Relaxed structures: Immm V3B4(001) on Fddd Ag2SO4(001)

10 cells of V3B4(001) on 3 of Ag2SO4(001), with [100] along [110]; the film is strained by −0.1% and −1.8% in the plane and +0.4% along its normal. The learned potential PET-MAD placed the film on the substrate, for up to three pairs of terminations. DFT then relaxed up to 6 Å on each side of the interface, with the rest of the substrate held and the rest of the film rigid, and the same atoms of each slab alone.

The interface (36 Ag, 80 B, 72 O, 18 S and 60 V atoms), relaxed in r2SCAN+rVV10:
266
Lattice="2.8872 5.0776 0 -14.4358 5.0776 0 0 0 44.8" pbc="T T F"
O -3.486 1.649 7.069
O -5.182 3.422 7.071
O 0.593 3.422 7.071
O -12.147 6.727 7.069
O -6.373 6.726 7.069
O -8.069 8.5 7.071
S -4.33 2.54 7.899
S 1.444 2.54 7.899
S -7.217 7.617 7.899
Ag -1.507 0.809 7.998
Ag -7.146 4.308 7.992
Ag -1.372 4.308 7.992
Ag -10.169 5.886 7.998
Ag -4.394 5.886 7.998
Ag -10.034 9.386 7.992
O 0.576 1.674 8.773
O -9.228 3.407 8.761
O -3.454 3.407 8.761
O -8.085 6.751 8.773
O -2.311 6.751 8.773
O -12.115 8.484 8.761
O -2.035 0.867 10.361
O -6.628 4.212 10.36
O -0.854 4.212 10.36
O -10.696 5.945 10.361
O -4.922 5.945 10.361
O -9.515 9.289 10.36
Ag 0.043 1.814 11.144
Ag -8.71 3.274 11.137
Ag -2.936 3.274 11.137
Ag -8.619 6.892 11.144
Ag -2.844 6.892 11.144
Ag -11.597 8.352 11.137
S -11.549 5.078 11.213
S -5.774 5.078 11.213
S 0 5.078 11.213
O -10.704 4.21 12.074
O -4.93 4.21 12.074
O 0.844 4.21 12.074
O -12.393 5.945 12.074
O -6.618 5.945 12.074
O -0.844 5.945 12.074
O -0.6 1.671 13.511
O -8.062 3.407 13.511
O -2.288 3.407 13.511
O -9.261 6.749 13.511
O -3.487 6.749 13.511
O -10.949 8.484 13.511
S -7.218 2.539 14.37
S -1.444 2.539 14.37
Ag -10.105 4.38 14.37
Ag -4.331 4.38 14.37
Ag 1.444 4.38 14.37
Ag -12.992 5.776 14.37
Ag -7.218 5.776 14.37
Ag -1.444 5.776 14.37
S -10.105 7.616 14.37
O -2.288 1.671 15.228
O -6.374 3.407 15.228
O -0.6 3.407 15.228
O -10.949 6.749 15.228
O -5.175 6.749 15.228
O -9.261 8.484 15.228
O -9.505 4.21 16.666
O -3.731 4.21 16.666
O 2.043 4.21 16.666
O -13.592 5.945 16.666
O -7.817 5.945 16.666
O -2.043 5.945 16.666
S 0 0 17.524
Ag -2.887 1.841 17.524
Ag -5.774 3.237 17.524
Ag 0 3.237 17.524
S -8.662 5.078 17.524
S -2.887 5.078 17.524
Ag -11.549 6.918 17.524
Ag -5.774 6.919 17.524
Ag -8.662 8.314 17.524
O -0.844 0.868 18.382
O -7.817 4.21 18.382
O -2.043 4.21 18.382
O -9.505 5.945 18.382
O -3.731 5.945 18.382
O -10.704 9.287 18.382
O -7.929 8.543 19.738
O 0.44 3.119 19.92
O -11.921 6.939 19.885
O -6.089 6.964 19.89
O -5.206 3.275 19.993
O -3.348 1.722 20.061
Ag -12.883 4.537 20.529
Ag -7.189 4.58 20.58
Ag -1.103 0.987 20.705
Ag -1.458 4.352 20.712
S -7.079 7.769 20.682
Ag -4.221 5.811 20.761
Ag -9.968 5.918 20.8
S -12.856 7.714 20.758
S -4.291 2.524 20.883
O -12.17 8.853 21.388
O -7.897 6.84 21.489
O -9.248 3.649 21.566
O -3.543 3.502 21.746
O -2.172 6.672 21.778
O -13.378 6.78 21.805
O -11.911 4.3 22.621
O -1.973 0.84 22.935
O -0.344 3.853 22.895
O -6.778 4.22 22.909
O -5.502 6.271 22.924
O -10.305 7.321 22.938
S -9.632 8.446 23.573
S 0.338 4.835 23.721
S -6.212 5.287 23.724
Ag -3.197 3.484 24.148
Ag -9.894 5.007 24.104
Ag -12.494 6.611 24.075
Ag -2.718 6.618 24.165
Ag -0.841 2.134 24.516
Ag -7.972 2.924 24.485
O -10.548 9.201 24.504
O 1.374 4.196 24.61
O -7.268 5.91 24.599
O -8.596 8.005 24.573
O -5.215 4.662 24.7
O -0.689 5.433 24.684
V -9.496 8.823 26.248
V -3.104 1.663 26.306
V 0.994 2.827 26.326
V -5.709 3.358 26.318
V -1.602 4.339 26.313
V -8.299 4.88 26.322
V 2.339 5.191 26.311
V -4.34 5.771 26.308
V -6.933 7.237 26.291
V -10.938 6.275 26.385
B -1.074 2.237 26.988
B -7.761 2.767 26.982
B -3.655 3.76 26.98
B -10.343 4.258 27.01
B -12.952 5.787 27.014
B -2.28 6.339 26.977
B -11.457 8.295 27.048
B 0.371 4.781 27.104
B -6.314 5.311 27.103
B -8.946 6.819 27.052
B -1.795 0.992 27.919
B -4.411 2.507 27.87
B -0.376 3.498 27.92
B -7.038 4.013 27.919
B -2.972 5.049 27.872
B -9.635 5.529 27.929
B -5.57 6.588 27.919
B -12.219 7.046 27.928
B -8.169 8.07 27.907
B -10.784 9.604 27.917
V 0.195 1.482 28.801
V -2.389 3.008 28.795
V -9.04 3.507 28.796
V 1.651 4.015 28.808
V -4.988 4.529 28.785
V -11.648 5.017 28.799
V -0.959 5.554 28.784
V -7.604 6.057 28.805
V -3.557 7.076 28.796
V -10.194 7.574 28.812
B -4.417 2.501 29.638
B -2.975 5.041 29.639
B -1.819 0.98 29.659
B -0.379 3.513 29.659
B -7.02 4.019 29.658
B -9.62 5.54 29.663
B -5.573 6.565 29.658
B -12.216 7.063 29.663
B -8.173 8.08 29.657
B -10.774 9.605 29.66
B -1.1 2.247 30.599
B -7.739 2.752 30.599
B -3.695 3.769 30.584
B -10.339 4.271 30.599
B 0.343 4.785 30.594
B -6.295 5.291 30.594
B -12.939 5.795 30.6
B -2.255 6.31 30.584
B -8.894 6.812 30.601
B -11.495 8.337 30.602
V -0.522 0.213 31.266
V -3.12 1.737 31.266
V 0.922 2.752 31.266
V -5.719 3.26 31.266
V -1.677 4.275 31.266
V -8.317 4.783 31.266
V -4.275 5.799 31.266
V -10.916 6.306 31.266
V -6.874 7.322 31.266
V -9.472 8.845 31.266
V -1.1 2.244 32.911
V -7.741 2.752 32.911
V -3.699 3.768 32.911
V -10.339 4.275 32.911
V 0.344 4.783 32.911
V -6.297 5.291 32.911
V -12.937 5.798 32.911
V -2.255 6.306 32.911
V -8.895 6.814 32.911
V -11.494 8.337 32.911
B -0.522 0.213 33.584
B -3.121 1.736 33.584
B 0.921 2.752 33.584
B -5.719 3.259 33.584
B -1.677 4.275 33.584
B -8.318 4.783 33.584
B -4.276 5.798 33.584
B -10.916 6.306 33.584
B -6.874 7.321 33.584
B -9.473 8.845 33.584
B 0.199 1.482 34.522
B -2.4 3.005 34.522
B -9.04 3.513 34.522
B 1.642 4.021 34.522
B -4.998 4.528 34.522
B -11.638 5.036 34.522
B -0.956 5.544 34.522
B -7.596 6.052 34.522
B -3.554 7.067 34.522
B -10.195 7.575 34.522
V -1.821 0.974 35.352
V -4.42 2.498 35.352
V -0.378 3.513 35.352
V -7.018 4.021 35.352
V -2.976 5.036 35.352
V -9.616 5.544 35.352
V -5.574 6.56 35.352
V -12.215 7.067 35.352
V -8.173 8.083 35.352
V -10.771 9.606 35.352
B 0.2 1.482 36.253
B -2.399 3.005 36.253
B -9.039 3.513 36.253
B 1.643 4.021 36.253
B -4.997 4.528 36.253
B -11.638 5.036 36.253
B -0.955 5.544 36.253
B -7.596 6.052 36.253
B -3.554 7.067 36.253
B -10.194 7.575 36.253
B -0.522 0.212 37.231
B -3.12 1.736 37.231
B 0.922 2.751 37.231
B -5.719 3.259 37.231
B -1.677 4.275 37.231
B -8.317 4.782 37.231
B -4.275 5.798 37.231
B -10.916 6.306 37.231
B -6.874 7.321 37.231
B -9.472 8.844 37.231
V -1.1 2.245 37.748
V -7.74 2.752 37.748
V -3.698 3.768 37.748
V -10.338 4.276 37.748
V 0.344 4.784 37.748
V -6.296 5.291 37.748
V -12.937 5.799 37.748
V -2.254 6.307 37.748
V -8.895 6.815 37.748
V -11.493 8.338 37.748

The strained slab of Immm V3B4(001) alone (80 B and 60 V atoms), relaxed in r2SCAN+rVV10:
140
Lattice="2.8872 5.0776 0 -14.4358 5.0776 0 0 0 25.6" pbc="T T F"
V -0.527 0.221 7.106
V -3.126 1.744 7.106
V 0.916 2.76 7.106
V -5.724 3.268 7.106
V -1.682 4.283 7.106
V -8.322 4.791 7.106
V -4.281 5.807 7.106
V -10.921 6.314 7.106
V -6.879 7.33 7.106
V -9.477 8.853 7.106
B -1.105 2.252 7.677
B -7.745 2.76 7.677
B -3.703 3.776 7.677
B -10.344 4.283 7.677
B 0.339 4.791 7.677
B -6.302 5.299 7.677
B -12.942 5.806 7.677
B -2.259 6.314 7.677
B -8.9 6.822 7.677
B -11.498 8.345 7.677
B -1.826 0.983 8.617
B -4.425 2.506 8.617
B -0.383 3.522 8.617
B -7.023 4.029 8.617
B -2.981 5.045 8.617
B -9.622 5.553 8.617
B -5.58 6.568 8.617
B -12.22 7.076 8.617
B -8.178 8.091 8.617
B -10.777 9.615 8.617
V 0.195 1.49 9.516
V -2.404 3.014 9.516
V -9.044 3.521 9.516
V 1.639 4.029 9.516
V -5.002 4.537 9.516
V -11.642 5.045 9.516
V -0.96 5.552 9.516
V -7.6 6.06 9.516
V -3.558 7.076 9.516
V -10.199 7.583 9.516
B -1.826 0.983 10.363
B -4.425 2.506 10.363
B -0.383 3.521 10.363
B -7.023 4.029 10.363
B -2.981 5.045 10.363
B -9.622 5.552 10.363
B -5.58 6.568 10.363
B -12.22 7.076 10.363
B -8.178 8.091 10.363
B -10.776 9.615 10.363
B -1.104 2.252 11.301
B -7.745 2.76 11.301
B -3.703 3.775 11.301
B -10.343 4.283 11.301
B 0.339 4.791 11.301
B -6.301 5.298 11.301
B -12.942 5.806 11.301
B -2.259 6.314 11.301
B -8.9 6.822 11.301
B -11.498 8.345 11.301
V -0.527 0.221 11.975
V -3.125 1.744 11.975
V 0.917 2.76 11.975
V -5.724 3.268 11.975
V -1.682 4.283 11.975
V -8.322 4.791 11.975
V -4.28 5.806 11.975
V -10.921 6.314 11.975
V -6.879 7.33 11.975
V -9.477 8.853 11.975
V -1.105 2.252 13.62
V -7.745 2.76 13.62
V -3.704 3.775 13.62
V -10.344 4.283 13.62
V 0.339 4.791 13.62
V -6.302 5.299 13.62
V -12.942 5.806 13.62
V -2.26 6.314 13.62
V -8.9 6.822 13.62
V -11.499 8.345 13.62
B -0.527 0.221 14.293
B -3.126 1.744 14.293
B 0.916 2.759 14.293
B -5.724 3.267 14.293
B -1.682 4.283 14.293
B -8.323 4.79 14.293
B -4.281 5.806 14.293
B -10.921 6.314 14.293
B -6.879 7.329 14.293
B -9.478 8.852 14.293
B 0.194 1.49 15.231
B -2.405 3.013 15.231
B -9.045 3.521 15.231
B 1.637 4.028 15.231
B -5.003 4.536 15.231
B -11.643 5.044 15.231
B -0.961 5.552 15.231
B -7.601 6.059 15.231
B -3.559 7.075 15.231
B -10.2 7.583 15.231
V -1.826 0.982 16.061
V -4.425 2.505 16.061
V -0.383 3.521 16.061
V -7.023 4.028 16.061
V -2.981 5.044 16.061
V -9.621 5.552 16.061
V -5.579 6.567 16.061
V -12.22 7.075 16.061
V -8.178 8.091 16.061
V -10.776 9.614 16.061
B 0.195 1.49 16.963
B -2.404 3.013 16.963
B -9.044 3.521 16.963
B 1.638 4.028 16.963
B -5.002 4.536 16.963
B -11.643 5.044 16.963
B -0.96 5.552 16.963
B -7.601 6.059 16.963
B -3.559 7.075 16.963
B -10.199 7.583 16.963
B -0.527 0.22 17.94
B -3.125 1.744 17.94
B 0.917 2.759 17.94
B -5.724 3.267 17.94
B -1.682 4.282 17.94
B -8.322 4.79 17.94
B -4.28 5.806 17.94
B -10.921 6.313 17.94
B -6.879 7.329 17.94
B -9.477 8.852 17.94
V -1.105 2.252 18.457
V -7.745 2.76 18.457
V -3.703 3.776 18.457
V -10.343 4.284 18.457
V 0.339 4.791 18.457
V -6.301 5.299 18.457
V -12.942 5.807 18.457
V -2.259 6.315 18.457
V -8.9 6.822 18.457
V -11.498 8.346 18.457
